Relaxed surfaces of Ti3Ru3AsP2 (P-6)

Miller indices refer to the conventional cell with roughly a = 6.3 Å, c = 3.6 Å. A slab's termination, or an adsorbate's site, needn't be the most stable one. Unless it was free, the lattice is the bulk crystal's, which may come from another functional.

A (11-21) slab (5 As, 10 P, 15 Ru and 15 Ti atoms), relaxed in r2SCAN+rVV10 with the first 14 atoms held:
45
Lattice="7.2842 0 0 -0.9095 7.2272 0 0 0 25.4437" pbc="T T F"
P 0.911 1.033 10.927
Ru 2.542 2.791 10.94
P 6.375 4.474 12.119
As 3.644 6.884 12.119
Ti 4.984 2.316 12.268
Ti 1.538 5.217 12.389
Ru 2.451 0.784 12.748
Ru 0.472 2.621 12.669
Ti 6.229 6.923 12.892
P 2.733 3.098 13.311
Ru 4.364 4.856 13.325
As 6.375 1.722 14.503
P 0.912 6.54 14.503
Ti -0.478 4.382 14.652
As 0.211 2.991 7.23
P 2.945 0.561 7.355
Ti 5.298 1.468 7.747
Ti 0.845 5.534 7.682
P 5.744 6.451 8.138
Ti 2.827 3.096 8.16
Ru 3.452 5.998 8.226
Ru 5.452 4.119 8.262
Ru 0.893 0.962 8.624
P 4.596 2.483 9.839
Ti 3.187 0.273 9.928
As 1.879 4.864 9.854
Ti -0.231 3.156 9.988
Ru 5.915 0.499 10.147
Ru -0.32 5.924 10.226
Ti 4.45 4.969 10.458
Ti 4.21 0.204 14.799
Ru 2.267 4.681 15.167
Ti 1.689 1.817 15.339
Ru 4.293 2.878 15.267
P 4.603 5.312 15.478
Ru 6.235 7.006 15.748
Ti 1.213 6.292 17.036
Ti 5.959 1.923 17.149
P 3.539 1.307 17.183
As 0.817 3.729 17.216
Ru 5.813 4.627 17.223
Ru 3.826 6.5 17.202
Ti 3.388 3.772 17.491
Ru 1.209 1.327 17.7
P 6.024 6.837 18.141

A (20-21) slab (10 As, 20 P, 30 Ru and 30 Ti atoms), relaxed in r2SCAN+rVV10 with the first 28 atoms held:
90
Lattice="9.637 0 0 -4.1289 11.9211 0 0 0 25.6267" pbc="T T F"
As 0.69 3.577 11.041
As -1.375 9.537 11.041
Ti 7.684 4.121 11.097
Ti 5.619 10.082 11.097
Ru 5.032 3.393 11.721
Ru 2.968 9.353 11.721
P 0.69 0.239 12.497
Ti 2.429 2.133 12.515
P -1.375 6.199 12.497
Ti 0.365 8.093 12.515
Ti 5.724 5.906 12.788
Ti 3.659 11.867 12.788
Ru 4.964 0.95 12.873
Ru -0.355 2.335 12.898
P 6.885 2.385 12.862
Ru 2.899 6.91 12.873
Ru -2.419 8.295 12.898
P 4.821 8.345 12.862
As 3.444 4.53 13.226
As 1.379 10.491 13.226
Ti 0.801 5.075 13.282
Ti -1.264 11.036 13.282
Ru 7.786 4.346 13.906
Ru 5.722 10.307 13.906
P 3.444 1.193 14.683
Ti 5.183 3.087 14.7
P 1.379 7.153 14.683
Ti 3.119 9.047 14.7
Ru -0.072 1.705 7.877
P 2.901 4.336 8.06
P 0.936 10.279 8.11
P 1.789 0.401 8.215
Ti 6.877 0.185 8.271
Ti 4.633 6.183 8.297
As 7.409 2.712 8.445
P -0.394 6.511 8.353
Ti 0.327 3.989 8.545
Ti -1.61 10.03 8.538
As 5.67 8.554 8.611
Ru 4.177 0.502 8.77
Ru 7.379 5.148 8.838
Ru 2.078 6.488 8.76
Ru 5.197 10.987 8.769
Ti 4.97 3.235 8.957
Ti 3.05 9.178 8.963
Ru 2.305 2.451 9.472
Ru 0.242 8.43 9.516
Ti -0.328 1.287 10.179
Ti -2.376 7.2 10.257
P 5.541 5.252 10.365
P 3.5 11.227 10.403
Ru 6.468 1.385 10.57
Ti 2.949 4.919 10.606
Ru 0.053 5.945 10.643
Ru 4.394 7.329 10.596
Ti 0.91 10.919 10.624
Ru -2.062 11.862 10.561
P 4.029 1.494 10.779
P 1.977 7.431 10.795
P 0.065 3.394 14.906
P -2.01 9.421 14.942
Ti -1.162 6.889 15.041
Ti 0.916 0.879 15.065
Ru 2.453 3.341 15.119
Ru 7.79 1.934 15.175
Ru 5.741 7.897 15.17
Ru 0.447 9.305 15.197
As 6.156 5.464 15.349
As 4.073 11.416 15.319
Ti 5.568 0.086 15.55
Ti 3.502 6.006 15.579
Ru 0.845 5.323 16.131
Ru -1.227 11.27 16.172
Ti 7.842 4.058 16.81
Ti 5.681 10.018 16.848
Ru 4.727 4.143 16.907
Ru 0.49 2.674 16.973
P 4.016 8.057 17.016
Ru -1.576 8.608 16.987
Ru 2.772 10.077 16.982
Ti 3.523 1.758 17.105
P 6.165 2.284 17.148
Ti 1.364 7.733 17.088
P 2.437 4.151 17.386
Ti 8.152 0.815 17.478
Ti 6.201 6.881 17.452
P 0.373 9.985 17.538
As 1.17 0.367 17.763
As -0.84 6.309 17.771
Ru 5.285 0.231 17.852

A (10-11) slab (4 As, 8 P, 12 Ru and 12 Ti atoms), relaxed in r2SCAN+rVV10 with the first 14 atoms held:
36
Lattice="6.3079 0 0 3.154 6.566 0 0 0 26.4979" pbc="T T F"
As 6.308 5.051 11.099
P 6.308 1.011 11.605
Ti 2.6 1.087 11.553
P 3.154 3.536 12.11
Ru 7.14 3.119 12.388
Ti 8.242 5.665 12.879
Ru 4.749 2.071 13.086
Ti 4.928 4.867 13.412
Ru 0.727 0.873 13.886
As 3.154 0.506 14.13
P 6.308 3.032 14.635
Ti 2.6 3.108 14.584
P 3.154 5.557 15.14
Ru 7.14 5.14 15.418
Ti 5.033 1.275 7.699
As 6.457 3.318 7.861
Ru 3.979 3.754 8.325
P 2.989 5.801 8.301
Ti 5.628 5.705 8.775
P 3.034 1.612 8.976
Ru 0.748 1.254 9.382
Ti 1.899 3.762 9.829
Ru 4.695 0.094 10.043
Ti 4.929 2.874 10.348
Ru 3.86 5.448 10.751
Ti 5.049 1.119 15.947
Ru 4.757 4.057 16.17
Ti 1.809 0.218 16.447
Ru 7.016 2.724 16.806
As 3.058 2.459 17.241
Ti 2.706 5.089 17.52
P 6.564 4.72 17.861
Ru 4.073 0.336 17.99
P 6.373 0.962 18.46
Ti 5.025 2.931 18.622
Ru 4.683 5.682 18.633

A (21-31) slab (6 As, 12 P, 18 Ru and 18 Ti atoms), relaxed in r2SCAN+rVV10 with the first 22 atoms held:
54
Lattice="7.2842 0 0 0.9123 9.5937 0 0 0 25.2077" pbc="T T F"
P 2.733 3.89 10.643
Ru 2.451 1.508 10.673
P 0.912 7.52 10.943
Ti 3.36 8.306 11.019
Ti 7.138 0.49 11.083
Ti 6.806 5.467 11.623
Ru 2.294 5.862 11.936
Ru 6.186 8.189 12.016
As 6.375 2.853 12.14
P 4.554 6.483 12.439
Ru 4.273 4.102 12.469
P 1.822 0.519 12.739
Ti 4.269 1.306 12.815
Ti 1.676 3.083 12.88
Ti 1.344 8.06 13.42
Ru 4.115 8.455 13.732
Ru 7.095 1.189 13.812
As 0.912 5.446 13.936
P 6.376 9.076 14.236
Ru 6.095 6.695 14.265
P 3.644 3.113 14.535
Ti 6.091 3.899 14.612
P 4.661 2.42 7.331
Ti 7.034 3.245 7.697
Ti 4.242 4.842 7.942
Ti 3.479 0.396 8.19
As 3.763 7.395 8.301
P 1.165 1.265 8.48
Ru 2.601 3.142 8.453
Ru 6.146 0.956 8.637
Ru 1.711 8.626 9.04
P 6.505 5.154 9.093
Ti 1.648 5.825 9.233
Ti 6.409 7.778 9.225
Ti 4.966 2.871 9.927
Ru 0.39 3.19 10.039
Ru 4.541 5.845 10.22
As 4.554 0.292 10.441
Ti 3.481 5.699 14.734
Ti 2.286 1.032 15.301
Ru 1.618 3.706 15.527
Ru 5.039 1.512 15.602
As 2.72 8.056 15.865
Ru 7.751 8.942 15.922
P 7.257 1.642 16.237
Ti 7.833 6.293 16.381
Ti 5.23 8.207 16.443
P 5.419 5.701 16.551
Ti 3.901 3.499 16.935
Ru 6.681 3.754 17.026
Ru 3.102 5.92 17.063
As 3.692 0.805 17.611
Ru 1.664 2.18 17.641
P 1.514 4.442 17.958
